Relaxed surfaces of SbYSe (P4/nmm)

Miller indices refer to the conventional cell with roughly a = 4.1 Å, c = 8.9 Å. A slab's termination, or an adsorbate's site, needn't be the most stable one. Unless it was free, the lattice is the bulk crystal's, which may come from another functional.

A (001) slab (4 Sb, 4 Se and 4 Y atoms), relaxed in r2SCAN+D4:
12
Lattice="4.1255 0 0 0 4.1255 0 0 0 30.7969" pbc="T T F"
Se 3.094 3.094 7.565
Y 1.031 1.031 8.385
Sb 3.094 1.031 10.969
Sb 1.031 3.094 10.969
Y 3.094 3.094 13.592
Se 1.031 1.031 14.288
Se 3.094 3.094 16.509
Y 1.031 1.031 17.205
Sb 3.094 1.031 19.828
Sb 1.031 3.094 19.828
Y 3.094 3.094 22.412
Se 1.031 1.031 23.232

A (110) slab (20 Sb, 20 Se and 20 Y atoms), relaxed in r2SCAN+D4:
60
Lattice="8.8591 0 0 0 11.6688 0 0 0 29.886" pbc="T T F"
Sb 0.105 1.407 7.649
Sb 0.045 10.255 7.679
Se 3.237 5.832 9.115
Se 5.57 2.952 9.18
Se 5.571 8.7 9.193
Se 3.427 11.653 9.24
Y 6.28 11.656 9.317
Y 2.754 2.842 9.384
Y 2.747 8.808 9.404
Y 6.016 5.83 9.504
Sb 8.856 4.358 10.353
Sb 8.851 7.301 10.4
Sb 0.037 1.475 10.484
Sb 0.044 10.186 10.533
Y 2.567 5.833 12.031
Se 3.333 2.912 12.113
Y 6.257 2.886 12.064
Se 3.339 8.746 12.129
Y 6.274 8.78 12.072
Y 2.648 11.659 12.07
Se 5.58 11.664 12.112
Se 5.503 5.832 12.16
Sb 8.85 4.39 13.322
Sb 8.854 7.294 13.371
Sb 0.013 1.434 13.495
Sb 0.002 10.221 13.557
Y 2.595 2.928 14.928
Se 5.535 2.918 14.936
Se 3.31 5.835 14.926
Y 2.584 8.742 14.936
Se 3.324 -0.001 14.95
Y 6.275 5.844 14.95
Se 5.549 8.751 14.96
Y 6.264 11.658 14.958
Sb 8.857 4.365 16.329
Sb 8.846 1.483 16.391
Sb 0.005 7.292 16.515
Sb 0.009 10.196 16.564
Se 3.356 8.754 17.726
Y 2.602 0.031 17.822
Se 5.526 0.005 17.773
Se 3.279 2.922 17.774
Y 6.212 2.927 17.816
Y 2.585 5.806 17.814
Se 5.52 5.84 17.757
Y 6.292 8.753 17.855
Sb 8.822 1.442 19.402
Sb 8.815 4.4 19.353
Sb 0.008 7.285 19.486
Sb 0.003 10.228 19.533
Y 2.843 8.756 20.382
Y 6.105 0.075 20.502
Y 6.112 5.778 20.482
Y 2.58 2.93 20.569
Se 5.433 2.933 20.646
Se 3.288 5.886 20.693
Se 3.289 11.634 20.706
Se 5.623 8.754 20.771
Sb 8.755 1.51 22.237
Sb 8.814 4.331 22.207

A (101) slab (8 Sb, 8 Se and 8 Y atoms), relaxed in r2SCAN+D4:
24
Lattice="4.1255 0 0 0 9.7726 0 0 0 29.3274" pbc="T T F"
Sb 3.094 6.848 7.531
Se 3.094 1.61 7.812
Y 1.031 0.325 9.225
Y 3.094 4.092 9.174
Sb 1.031 6.778 9.502
Se 1.031 2.795 10.666
Se 3.094 9.696 11.397
Sb 3.094 5.85 11.819
Y 3.094 2.579 12.77
Y 1.031 8.245 12.91
Sb 1.031 5.05 13.632
Se 1.031 1.073 14.255
Se 3.094 8.023 15.073
Sb 3.094 4.046 15.695
Y 3.094 0.851 16.417
Y 1.031 6.517 16.557
Sb 1.031 3.245 17.508
Se 1.031 9.172 17.93
Se 3.094 6.301 18.661
Sb 3.094 2.318 19.825
Y 3.094 8.771 20.102
Y 1.031 5.004 20.154
Se 1.031 7.485 21.516
Sb 1.031 2.248 21.796

A (111) slab (10 Sb, 10 Se and 10 Y atoms), relaxed in r2SCAN+D4:
30
Lattice="5.8344 0 0 2.9172 9.3271 0 0 0 27.5121" pbc="T T F"
Se 2.917 2.599 7.881
Y 5.834 1.963 8.115
Sb 4.404 8.326 8.109
Sb 7.265 8.326 8.109
Se 5.834 4.703 8.664
Y 2.917 5.294 8.941
Y 2.917 1.037 10.456
Se 5.834 1.717 10.815
Sb 4.365 7.493 10.89
Sb 7.304 7.493 10.89
Se 2.917 3.848 11.373
Y 5.834 4.55 11.575
Y 5.834 0.158 13.23
Se 2.917 0.87 13.401
Sb 4.394 6.59 13.756
Sb 7.275 6.59 13.756
Se 5.834 2.982 14.111
Y 2.917 3.695 14.282
Y 5.834 8.63 15.937
Se 5.834 0.004 16.139
Sb 4.365 5.687 16.622
Sb 7.304 5.687 16.622
Se 2.917 2.136 16.697
Y 5.834 2.815 17.057
Y 2.917 7.886 18.571
Se 5.834 8.477 18.848
Y 2.917 1.89 19.397
Sb 4.404 4.854 19.403
Sb 7.265 4.854 19.403
Se 5.834 1.254 19.632

A (201) slab (12 Sb, 12 Se and 12 Y atoms), relaxed in r2SCAN+D4:
36
Lattice="4.1255 0 0 0 18.1922 0 0 0 27.8579" pbc="T T F"
Se 3.094 2.39 7.806
Sb 1.031 7.572 8.535
Sb 3.094 16.519 8.596
Y 3.094 4.934 8.826
Y 1.031 1.346 9.479
Se 3.094 11.336 9.623
Se 1.031 4.057 10.517
Sb 3.094 7.509 10.57
Y 3.094 13.903 10.62
Sb 1.031 16.504 10.568
Y 1.031 10.211 11.229
Se 3.094 1.502 11.688
Se 1.031 12.892 12.304
Y 3.094 4.345 12.615
Sb 1.031 6.941 12.935
Sb 3.094 16.063 12.97
Y 1.031 0.418 13.418
Se 3.094 10.29 13.508
Se 1.031 3.225 14.35
Y 3.094 13.097 14.44
Sb 3.094 6.573 14.923
Sb 1.031 15.644 14.888
Y 1.031 9.17 15.242
Se 3.094 0.623 15.554
Se 1.031 12.012 16.17
Y 3.094 3.303 16.628
Y 1.031 17.804 17.238
Sb 1.031 6.005 17.288
Se 3.094 9.457 17.34
Sb 3.094 15.202 17.29
Se 1.031 2.179 18.235
Y 3.094 12.168 18.379
Y 1.031 8.58 19.032
Sb 3.094 5.942 19.323
Sb 1.031 15.188 19.262
Se 1.031 11.124 20.052

A (211) slab (12 Sb, 12 Se and 12 Y atoms), relaxed in r2SCAN+D4:
36
Lattice="9.225 0 0 -3.69 9.0492 0 0 0 25.9702" pbc="T T F"
Sb 2.887 9.034 7.754
Se 5.147 3.996 8.245
Y 5.178 6.703 8.217
Sb 0.013 0.869 8.574
Se -1.332 6.449 8.742
Y 7.737 3.636 9.435
Sb 3.121 0.905 9.808
Y 1.273 7.098 9.814
Se 1.332 4.311 10.048
Sb 5.904 0.955 10.411
Se 4.164 6.676 10.713
Y 4.086 3.771 10.928
Y -2.255 7.573 11.38
Sb -0.448 1.191 11.479
Se 6.901 4.667 11.881
Sb 2.269 1.391 12.475
Se 0.448 7.047 12.462
Y 0.466 4.098 12.823
Y 3.224 7.961 13.148
Sb 5.111 1.619 13.495
Se 3.242 5.011 13.508
Se 6.014 7.392 14.09
Sb 7.828 1.818 14.491
Y 5.945 4.485 14.59
Y -0.396 8.288 15.042
Se -0.474 5.383 15.258
Sb 1.476 2.054 15.559
Se 2.358 7.748 15.922
Sb 4.259 2.105 16.162
Y 2.417 4.961 16.156
Y 5.178 8.422 16.535
Se 5.022 5.609 17.228
Sb 7.367 2.141 17.396
Se -1.457 8.063 17.726
Y -1.488 5.355 17.753
Sb 0.803 3.024 18.216

A (112) slab (20 Sb, 20 Se and 20 Y atoms), relaxed in r2SCAN+D4:
60
Lattice="10.6077 0 0 0 11.6688 0 0 0 27.4816" pbc="T T F"
Sb 9.138 7.302 7.612
Sb 9.136 10.104 7.575
Se 1.368 2.901 8.225
Se 2 8.742 8.23
Y 1.337 5.89 8.376
Y 1.328 11.584 8.392
Se 3.771 0.051 9.566
Se 3.785 5.779 9.557
Sb 7.255 10.242 9.704
Sb 7.405 1.399 9.91
Sb 7.351 4.385 9.854
Sb 7.362 7.242 9.881
Y 4.262 2.911 10.03
Y 4.275 8.734 9.976
Y 10.257 8.732 10.31
Y 10.237 2.903 10.544
Se 0.264 5.797 10.839
Se 0.242 0.002 10.854
Se 2.18 8.746 11.931
Se 2.199 2.912 11.976
Y 2.806 0.005 12.34
Y 2.831 5.829 12.348
Sb 5.853 1.464 12.406
Sb 5.857 4.365 12.394
Sb 5.783 7.31 12.516
Sb 5.798 10.171 12.515
Y 8.689 5.872 12.721
Y 8.702 11.641 12.785
Se 9.352 8.757 13.119
Se 9.345 2.916 13.206
Se 0.639 5.836 14.275
Se 0.632 11.663 14.362
Y 1.282 8.779 14.697
Y 1.295 2.88 14.761
Sb 4.201 1.442 14.966
Sb 4.186 10.249 14.967
Y 7.153 2.923 15.134
Sb 4.127 4.387 15.087
Sb 4.131 7.288 15.076
Y 7.178 8.746 15.142
Se 7.785 5.84 15.505
Se 7.804 0.005 15.551
Se 9.72 2.955 16.643
Se 9.742 8.749 16.628
Y 10.355 5.849 16.938
Y 10.334 0.02 17.172
Y 5.709 0.018 17.506
Y 5.722 5.84 17.451
Sb 2.622 1.509 17.601
Sb 2.633 4.366 17.627
Sb 2.579 7.352 17.571
Sb 2.729 10.178 17.777
Se 6.199 2.972 17.924
Se 6.213 8.701 17.915
Y 8.647 2.862 19.105
Y 8.656 8.837 19.09
Se 7.984 0.009 19.252
Se 8.616 5.85 19.256
Sb 0.846 1.45 19.869
Sb 0.848 10.317 19.907
